Relaxed structures from a DFT study of these cases:
- the reaction CHO2* → H* + CO2 at a full inhibitor layer of HCOOH (bound by HCOOH → CHO2* + ½ H2; 5.6 per nm²) on bare TiN(100)
- the reaction CHO2* → CHO* + O* at a full inhibitor layer of HCOOH (bound by HCOOH → CHO2* + ½ H2; 5.6 per nm²) on bare TiN(100)

They can include metastable forms and reference structures, such as a clean host or a free molecule. Learned potentials proposed many of the starting structures, and made any amorphous part.

A slab (C10H10N80O20Ti80), relaxed in r2SCAN+rVV10 with the first 80 atoms held:
200
Lattice="13.3585 0 0 0 13.3585 0 0 0 25" pbc="T T F"
N 0 0 6
N 6.679 0 6
Ti 4.676 0.668 6
Ti 11.355 0.668 6
N 2.672 1.336 6
N 9.351 1.336 6
Ti 0.668 2.004 6
Ti 7.347 2.004 6
N 5.343 2.672 6
N 12.023 2.672 6
Ti 3.34 3.34 6
Ti 10.019 3.34 6
N 1.336 4.008 6
N 8.015 4.008 6
Ti 6.011 4.676 6
Ti 12.691 4.676 6
N 4.008 5.343 6
N 10.687 5.343 6
Ti 2.004 6.011 6
Ti 8.683 6.011 6
N 0 6.679 6
N 6.679 6.679 6
Ti 4.676 7.347 6
Ti 11.355 7.347 6
N 2.672 8.015 6
N 9.351 8.015 6
Ti 0.668 8.683 6
Ti 7.347 8.683 6
N 5.343 9.351 6
N 12.023 9.351 6
Ti 3.34 10.019 6
Ti 10.019 10.019 6
N 1.336 10.687 6
N 8.015 10.687 6
Ti 6.011 11.355 6
Ti 12.691 11.355 6
N 4.008 12.023 6
N 10.687 12.023 6
Ti 2.004 12.691 6
Ti 8.683 12.691 6
Ti 0 0 8.112
Ti 6.679 0 8.112
N 4.676 0.668 8.112
N 11.355 0.668 8.112
Ti 2.672 1.336 8.112
Ti 9.351 1.336 8.112
N 0.668 2.004 8.112
N 7.347 2.004 8.112
Ti 5.343 2.672 8.112
Ti 12.023 2.672 8.112
N 3.34 3.34 8.112
N 10.019 3.34 8.112
Ti 1.336 4.008 8.112
Ti 8.015 4.008 8.112
N 6.011 4.676 8.112
N 12.691 4.676 8.112
Ti 4.008 5.343 8.112
Ti 10.687 5.343 8.112
N 2.004 6.011 8.112
N 8.683 6.011 8.112
Ti 0 6.679 8.112
Ti 6.679 6.679 8.112
N 4.676 7.347 8.112
N 11.355 7.347 8.112
Ti 2.672 8.015 8.112
Ti 9.351 8.015 8.112
N 0.668 8.683 8.112
N 7.347 8.683 8.112
Ti 5.343 9.351 8.112
Ti 12.023 9.351 8.112
N 3.34 10.019 8.112
N 10.019 10.019 8.112
Ti 1.336 10.687 8.112
Ti 8.015 10.687 8.112
N 6.011 11.355 8.112
N 12.691 11.355 8.112
Ti 4.008 12.023 8.112
Ti 10.687 12.023 8.112
N 2.004 12.691 8.112
N 8.683 12.691 8.112
Ti 4.67 0.666 10.219
Ti 11.353 0.664 10.215
N 2.672 1.34 10.249
N 9.351 1.332 10.249
Ti 0.67 2.008 10.215
Ti 7.353 2.006 10.218
Ti 3.35 3.346 10.222
Ti 10.026 3.337 10.221
Ti 6.023 4.673 10.221
Ti 12.695 4.68 10.236
Ti 2.008 6.011 10.226
Ti 8.69 6.014 10.23
Ti 11.361 7.343 10.235
Ti 4.674 7.352 10.226
Ti 0.662 8.687 10.235
Ti 7.348 8.678 10.226
Ti 3.333 10.016 10.23
Ti 10.014 10.02 10.226
Ti 5.999 11.358 10.222
Ti 12.685 11.351 10.236
Ti 1.997 12.693 10.221
Ti 8.672 12.684 10.222
N 6.674 0.002 10.252
N 13.355 -0.001 10.252
N 5.349 2.67 10.251
N 12.026 2.673 10.252
N 1.341 4.01 10.255
N 8.024 4.008 10.254
N 4.016 5.346 10.254
N 10.692 5.341 10.261
N 0.004 6.679 10.263
N 6.681 6.679 10.257
N 2.668 8.016 10.259
N 9.355 8.015 10.259
N 5.342 9.352 10.257
N 12.018 9.351 10.264
N 1.331 10.689 10.261
N 8.006 10.684 10.255
N 3.999 12.022 10.254
N 10.682 12.021 10.255
N 11.348 0.661 12.246
N 0.674 2.011 12.246
N 4.646 0.663 12.288
N 7.376 2.01 12.286
N 10.039 3.308 12.288
N 3.38 3.352 12.285
N 6.038 4.65 12.289
N 2.027 5.988 12.29
N 8.678 6.03 12.302
N 11.369 7.32 12.303
N 4.667 7.369 12.298
N 0.653 8.71 12.302
N 7.356 8.661 12.298
N 3.344 10 12.301
N 9.996 10.043 12.29
N 5.984 11.381 12.291
N 1.983 12.722 12.288
N 8.642 12.679 12.286
Ti 6.659 0.005 12.361
Ti 13.347 0.002 12.357
Ti 9.353 1.321 12.353
Ti 2.67 1.35 12.353
Ti 5.363 2.669 12.357
Ti 12.034 2.67 12.357
Ti 1.352 4.008 12.365
Ti 8.037 4.003 12.364
N 12.701 4.669 12.369
Ti 4.031 5.341 12.363
Ti 10.697 5.332 12.38
Ti 0.006 6.67 12.381
Ti 6.683 6.677 12.368
Ti 2.669 8.016 12.372
Ti 9.353 8.014 12.372
Ti 5.339 9.353 12.368
Ti 12.016 9.36 12.381
Ti 1.325 10.698 12.378
Ti 7.991 10.69 12.363
N 12.679 11.361 12.368
Ti 3.986 12.027 12.365
Ti 10.67 12.023 12.366
O 6.496 0.325 14.389
O 13.2 0.331 14.383
O 9.454 0.987 14.382
O 2.57 1.687 14.383
O 12.181 2.341 14.383
O 5.539 2.367 14.383
O 1.594 3.718 14.389
O 8.355 4.129 14.388
O 10.365 5.15 14.398
O 4.358 5.472 14.389
O 6.364 6.502 14.391
O 0.344 6.836 14.396
O 2.357 7.85 14.392
O 9.665 8.18 14.391
O 11.679 9.194 14.396
O 5.66 9.521 14.39
O 7.666 10.552 14.389
O 1.655 10.875 14.395
O 3.665 11.896 14.389
O 10.428 12.313 14.39
C 12.691 1.336 14.94
C 6.028 1.353 14.944
C 2.15 2.734 14.94
C 5.366 5.977 14.948
C 6.662 10.04 14.948
C 9.872 13.297 14.94
C 9.363 4.632 14.952
C 1.349 7.345 14.953
C 10.673 8.685 14.953
C 2.658 11.389 14.951
H 12.691 1.336 16.041
H 6.048 1.368 16.043
H 2.274 2.79 16.032
H 5.374 5.958 16.047
H 6.659 10.046 16.048
H 9.747 13.241 16.031
H 9.366 4.616 16.051
H 1.349 7.349 16.052
H 10.673 8.68 16.052
H 2.655 11.399 16.05

A slab (C9H10N80O18Ti80), relaxed in r2SCAN+rVV10 with the first 80 atoms held:
197
Lattice="13.3585 0 0 0 13.3585 0 0 0 25" pbc="T T F"
N 0 0 6
N 6.679 0 6
Ti 4.676 0.668 6
Ti 11.355 0.668 6
N 2.672 1.336 6
N 9.351 1.336 6
Ti 0.668 2.004 6
Ti 7.347 2.004 6
N 5.343 2.672 6
N 12.023 2.672 6
Ti 3.34 3.34 6
Ti 10.019 3.34 6
N 1.336 4.008 6
N 8.015 4.008 6
Ti 6.011 4.676 6
Ti 12.691 4.676 6
N 4.008 5.343 6
N 10.687 5.343 6
Ti 2.004 6.011 6
Ti 8.683 6.011 6
N 0 6.679 6
N 6.679 6.679 6
Ti 4.676 7.347 6
Ti 11.355 7.347 6
N 2.672 8.015 6
N 9.351 8.015 6
Ti 0.668 8.683 6
Ti 7.347 8.683 6
N 5.343 9.351 6
N 12.023 9.351 6
Ti 3.34 10.019 6
Ti 10.019 10.019 6
N 1.336 10.687 6
N 8.015 10.687 6
Ti 6.011 11.355 6
Ti 12.691 11.355 6
N 4.008 12.023 6
N 10.687 12.023 6
Ti 2.004 12.691 6
Ti 8.683 12.691 6
Ti 0 0 8.112
Ti 6.679 0 8.112
N 4.676 0.668 8.112
N 11.355 0.668 8.112
Ti 2.672 1.336 8.112
Ti 9.351 1.336 8.112
N 0.668 2.004 8.112
N 7.347 2.004 8.112
Ti 5.343 2.672 8.112
Ti 12.023 2.672 8.112
N 3.34 3.34 8.112
N 10.019 3.34 8.112
Ti 1.336 4.008 8.112
Ti 8.015 4.008 8.112
N 6.011 4.676 8.112
N 12.691 4.676 8.112
Ti 4.008 5.343 8.112
Ti 10.687 5.343 8.112
N 2.004 6.011 8.112
N 8.683 6.011 8.112
Ti 0 6.679 8.112
Ti 6.679 6.679 8.112
N 4.676 7.347 8.112
N 11.355 7.347 8.112
Ti 2.672 8.015 8.112
Ti 9.351 8.015 8.112
N 0.668 8.683 8.112
N 7.347 8.683 8.112
Ti 5.343 9.351 8.112
Ti 12.023 9.351 8.112
N 3.34 10.019 8.112
N 10.019 10.019 8.112
Ti 1.336 10.687 8.112
Ti 8.015 10.687 8.112
N 6.011 11.355 8.112
N 12.691 11.355 8.112
Ti 4.008 12.023 8.112
Ti 10.687 12.023 8.112
N 2.004 12.691 8.112
N 8.683 12.691 8.112
Ti 4.666 0.654 10.222
Ti 11.354 0.665 10.216
N 9.351 1.331 10.25
Ti 0.671 2.003 10.219
Ti 7.351 2.007 10.218
Ti 3.351 3.34 10.227
Ti 10.027 3.336 10.22
Ti 6.022 4.677 10.221
Ti 12.697 4.681 10.236
Ti 2.012 6.011 10.226
Ti 8.689 6.014 10.229
Ti 11.359 7.343 10.233
Ti 4.67 7.356 10.229
Ti 0.658 8.667 10.229
Ti 7.343 8.682 10.23
Ti 3.352 10.025 10.232
Ti 10.016 10.017 10.223
N 1.331 10.688 10.244
Ti 5.987 11.363 10.224
Ti 12.67 11.359 10.235
N 4 12.023 10.225
Ti 2.017 12.703 10.224
Ti 8.675 12.682 10.223
N 6.675 0.002 10.255
N 2.673 1.342 10.257
N 5.349 2.669 10.254
N 12.028 2.673 10.253
N 1.342 4.008 10.256
N 8.024 4.008 10.254
N 4.016 5.346 10.256
N 10.691 5.341 10.261
N 0.004 6.675 10.261
N 6.68 6.681 10.259
N 2.669 8.02 10.262
N 9.352 8.015 10.259
N 5.344 9.353 10.262
N 12.019 9.351 10.26
N 8.004 10.685 10.257
N 10.678 12.022 10.254
N 0.001 13.356 10.255
N 11.35 0.66 12.245
N 0.677 2.007 12.249
Ti 1.324 10.696 12.236
N 4.651 0.666 12.282
N 7.378 2.012 12.283
N 10.041 3.308 12.287
N 3.382 3.353 12.288
N 6.038 4.652 12.288
N 2.026 5.991 12.292
N 8.678 6.031 12.301
N 11.369 7.32 12.301
N 4.663 7.374 12.299
N 0.651 8.711 12.302
N 7.358 8.662 12.299
N 9.997 10.042 12.288
N 5.989 11.38 12.286
N 1.99 12.695 12.346
N 8.642 12.679 12.285
Ti 6.663 0.004 12.367
Ti 2.671 1.342 12.376
Ti 9.354 1.322 12.353
Ti 5.364 2.673 12.363
Ti 12.036 2.667 12.359
Ti 1.353 4.009 12.367
Ti 8.037 4.004 12.364
N 12.701 4.667 12.365
Ti 4.029 5.344 12.366
Ti 10.699 5.332 12.378
Ti 0.008 6.673 12.379
Ti 6.685 6.679 12.369
Ti 2.663 8.021 12.379
Ti 9.353 8.015 12.372
Ti 5.333 9.359 12.384
Ti 12.015 9.358 12.375
N 3.324 10.021 12.354
Ti 7.995 10.689 12.369
N 12.685 11.358 12.371
Ti 3.978 12.026 12.442
Ti 10.674 12.022 12.367
Ti 13.352 13.355 12.363
H 3.967 12.053 14.173
O 6.528 0.341 14.384
O 13.189 0.324 14.384
O 9.461 0.986 14.381
O 2.564 1.715 14.391
O 12.186 2.342 14.383
O 5.534 2.364 14.382
O 1.586 3.743 14.388
O 8.358 4.13 14.387
O 10.368 5.151 14.395
O 4.356 5.48 14.389
O 6.365 6.504 14.389
O 0.338 6.815 14.398
O 2.336 7.859 14.399
O 9.672 8.185 14.391
O 11.685 9.198 14.395
O 5.684 9.502 14.394
O 7.673 10.563 14.387
O 10.429 12.31 14.388
C 12.688 1.333 14.942
C 6.032 1.352 14.943
C 2.147 2.764 14.944
C 5.364 5.987 14.949
C 9.874 13.295 14.939
C 9.366 4.633 14.95
C 1.343 7.32 14.958
C 10.677 8.693 14.953
C 6.675 10.037 14.951
H 12.689 1.334 16.042
H 6.033 1.354 16.042
H 2.275 2.828 16.034
H 9.371 4.616 16.049
H 5.37 5.976 16.047
H 6.673 10.048 16.049
H 9.745 13.237 16.03
H 1.358 7.292 16.057
H 10.675 8.694 16.052
